Relaxed structures from a DFT study of the Σ19 (116)[1-10] symmetric tilt grain boundary in bcc Nb

They can include metastable forms and reference structures, such as a clean host or a free molecule. Learned potentials proposed many of the starting structures, and made any amorphous part.

One form of the boundary (Nb46), relaxed in r2SCAN:
{"group": "P2_1", "cell": {"a": 4.672, "b": 24.823, "c": 7.2, "beta": 90.0}, "sites": [["Nb", "2a", 0.0116, 0.3036, 0.4915], ["Nb", "2a", 0.0659, 0.7393, 0.8395], ["Nb", "2a", 0.0672, 0.3622, 0.1467], ["Nb", "2a", 0.0979, 0.6586, 0.5719], ["Nb", "2a", 0.0989, 0.4438, 0.419], ["Nb", "2a", 0.1136, 0.5743, 0.3123], ["Nb", "2a", 0.1136, 0.528, 0.6787], ["Nb", "2a", 0.1137, 0.487, 0.0477], ["Nb", "2a", 0.1154, 0.6143, 0.9415], ["Nb", "2a", 0.122, 0.3967, 0.7751], ["Nb", "2a", 0.1389, 0.7039, 0.2144], ["Nb", "2a", 0.2758, 0.2677, 0.8499], ["Nb", "2a", 0.3107, 0.8315, 0.1666], ["Nb", "2a", 0.3853, 0.0507, 0.0054], ["Nb", "2a", 0.3854, 0.1396, 0.7378], ["Nb", "2a", 0.3868, 0.0938, 0.3761], ["Nb", "2a", 0.3868, 0.0087, 0.6332], ["Nb", "2a", 0.3898, 0.9619, 0.271], ["Nb", "2a", 0.3935, 0.1767, 0.1092], ["Nb", "2a", 0.3946, 0.9246, 0.9014], ["Nb", "2a", 0.4289, 0.8775, 0.5325], ["Nb", "2a", 0.4396, 0.2272, 0.4782], ["Nb", "2a", 0.4981, 0.8017, 0.7975]]}

One form of the boundary (Nb48), relaxed in r2SCAN:
{"group": "P2_1", "cell": {"a": 4.672, "b": 25.906, "c": 7.2, "beta": 90.0}, "sites": [["Nb", "2a", 0.0231, 0.762, 0.3078], ["Nb", "2a", 0.1294, 0.1383, 0.6168], ["Nb", "2a", 0.1343, 0.9697, 0.1529], ["Nb", "2a", 0.136, 0.0525, 0.8883], ["Nb", "2a", 0.1362, 0.8851, 0.4199], ["Nb", "2a", 0.1381, 0.929, 0.7816], ["Nb", "2a", 0.1417, 0.0117, 0.5211], ["Nb", "2a", 0.1421, 0.8486, 0.0487], ["Nb", "2a", 0.1534, 0.0929, 0.261], ["Nb", "2a", 0.184, 0.1717, 0.9888], ["Nb", "2a", 0.1878, 0.8013, 0.6791], ["Nb", "2a", 0.2384, 0.2274, 0.3343], ["Nb", "2a", 0.2505, 0.7295, 0.9536], ["Nb", "2a", 0.3171, 0.2891, 0.0036], ["Nb", "2a", 0.3206, 0.6564, 0.6896], ["Nb", "2a", 0.3474, 0.3672, 0.2704], ["Nb", "2a", 0.355, 0.6124, 0.0599], ["Nb", "2a", 0.3574, 0.5754, 0.429], ["Nb", "2a", 0.3599, 0.448, 0.5303], ["Nb", "2a", 0.361, 0.5312, 0.7917], ["Nb", "2a", 0.3658, 0.491, 0.1636], ["Nb", "2a", 0.367, 0.4084, 0.8998], ["Nb", "2a", 0.3907, 0.3233, 0.6276], ["Nb", "2a", 0.4384, 0.7011, 0.3243]]}

One form of the boundary (Nb46), relaxed in r2SCAN:
{"group": "P2_1/m", "cell": {"a": 4.672, "b": 24.863, "c": 7.2, "beta": 90.0}, "sites": [["Nb", "2e", 0.2484, 0.75, 0.6643], ["Nb", "2e", 0.2506, 0.25, 0.6557], ["Nb", "2e", 0.2521, 0.25, 0.0367], ["Nb", "4f", 0.2482, 0.6938, 0.0172], ["Nb", "4f", 0.2491, 0.616, 0.7353], ["Nb", "4f", 0.2492, 0.6703, 0.3836], ["Nb", "4f", 0.2497, 0.5751, 0.1132], ["Nb", "4f", 0.2498, 0.5338, 0.4758], ["Nb", "4f", 0.25, 0.0121, 0.8375], ["Nb", "4f", 0.2503, 0.0514, 0.2129], ["Nb", "4f", 0.2505, 0.1004, 0.5715], ["Nb", "4f", 0.2509, 0.1365, 0.9284], ["Nb", "4f", 0.2512, 0.181, 0.3177]]}

The cleaved cell (Nb46), relaxed in r2SCAN:
46
Lattice="4.6718 0 0 0 7.1997 0 0 0 37.8233" pbc="T T F"
Nb 0.454 0.899 7.064
Nb 2.795 6.013 7.559
Nb 0.458 3.616 7.972
Nb 2.804 1.472 8.418
Nb 0.47 6.396 8.99
Nb 2.812 4.142 9.472
Nb 0.478 1.882 9.989
Nb 2.815 6.821 10.581
Nb 0.488 4.581 11.076
Nb 2.842 2.35 11.64
Nb 0.503 0.091 12.194
Nb 2.84 5.015 12.758
Nb 0.52 2.771 13.242
Nb 2.876 0.495 13.746
Nb 0.544 5.4 14.353
Nb 2.806 3.171 14.833
Nb 0.525 0.893 15.304
Nb 3.022 5.752 15.952
Nb 0.305 3.563 16.565
Nb 2.682 1.271 16.859
Nb 1.108 6.24 17.546
Nb 0.02 1.556 18.417
Nb 2.297 3.639 18.468
Nb 3.849 6.079 19.12
Nb 2.057 1.14 19.911
Nb 4.355 3.46 20.285
Nb 1.809 5.669 20.755
Nb 4.21 0.802 21.443
Nb 1.905 3.109 21.926
Nb 4.195 5.34 22.394
Nb 1.84 0.421 23.004
Nb 4.182 2.711 23.54
Nb 1.86 4.968 24.036
Nb 4.186 0.03 24.589
Nb 1.845 2.308 25.122
Nb 4.198 4.572 25.615
Nb 1.863 6.831 26.174
Nb 4.198 1.883 26.774
Nb 1.873 4.118 27.251
Nb 4.212 6.375 27.828
Nb 1.881 1.442 28.365
Nb 4.217 3.696 28.852
Nb 1.885 5.973 29.401
Nb 4.233 0.92 29.862
Nb 1.888 3.31 30.275
Nb 4.224 5.408 30.759
